Relaxed surfaces of PSc2Se2Li (P-3m1)

Miller indices refer to the conventional cell with roughly a = 3.8 Å, c = 9.5 Å. A slab's termination, or an adsorbate's site, needn't be the most stable one. Unless it was free, the lattice is the bulk crystal's, which may come from another functional.

A (0001) slab (2 Li, 2 P, 4 Sc and 4 Se atoms), relaxed in r2SCAN+rVV10:
12
Lattice="3.8038 0 0 0 6.5884 0 0 0 24.3423" pbc="T T F"
Li 0 0.034 8.073
Se 0 2.222 9.097
Se 1.902 5.466 9.056
Sc 1.902 1.122 10.623
Sc 0 4.368 10.652
P 1.902 3.307 12.175
P 0 6.575 12.168
Sc 0 2.172 13.719
Sc 1.902 5.515 13.69
Se 1.902 1.072 15.245
Se 0 4.417 15.286
Li 1.902 3.26 16.269

A (0001) slab with CO added as an adsorbate (1 C, 4 Li, 1 O, 4 P, 8 Sc and 8 Se atoms), relaxed in r2SCAN+rVV10 with the first 14 atoms held:
26
Lattice="3.8038 6.5884 0 -3.8038 6.5884 0 0 0 24.3423" pbc="T T F"
Li 0 0.034 6.823
Li 0 6.622 6.823
Se 0 2.222 7.847
Se -1.902 5.466 7.806
Se 1.902 5.466 7.806
Se 0 8.81 7.847
Sc 0 4.368 9.402
Sc -1.902 7.711 9.373
Sc 1.902 7.711 9.373
Sc 0 10.956 9.402
P -1.902 3.307 10.925
P 1.902 3.307 10.925
P 0 6.575 10.918
P 0 13.164 10.918
Sc -1.902 5.523 12.439
Sc 1.902 5.515 12.442
Sc 0.003 2.17 12.469
Sc -0.004 8.758 12.469
Se -0.001 4.415 14.028
Se -1.902 7.666 14
Se 1.902 7.66 14.001
Se 0.001 11.004 14.028
Li 1.902 9.853 15.013
Li -1.902 9.844 15.109
C 1.898 4.668 16.799
O 1.895 5.614 17.41

A (0001) slab with CO added as an adsorbate (1 C, 4 Li, 1 O, 4 P, 8 Sc and 8 Se atoms), relaxed in r2SCAN+rVV10 with the first 14 atoms held:
26
Lattice="3.8038 6.5884 0 -3.8038 6.5884 0 0 0 24.3423" pbc="T T F"
Li 0 0.034 6.823
Li 0 6.622 6.823
Se 0 2.222 7.847
Se -1.902 5.466 7.806
Se 1.902 5.466 7.806
Se 0 8.81 7.847
Sc 0 4.368 9.402
Sc -1.902 7.711 9.373
Sc 1.902 7.711 9.373
Sc 0 10.956 9.402
P -1.902 3.307 10.925
P 1.902 3.307 10.925
P 0 6.575 10.918
P 0 13.164 10.918
Sc -1.904 5.51 12.436
Sc 1.901 5.517 12.444
Sc 0.001 2.175 12.469
Sc 0.002 8.764 12.468
Se 0 4.416 14.031
Se -1.897 7.661 13.98
Se 1.905 7.666 14.003
Se -0.006 11.005 14.035
Li 1.896 9.863 15.011
Li -1.907 9.859 15.105
C 1.234 2.146 16.872
O -3.006 7.965 17.571
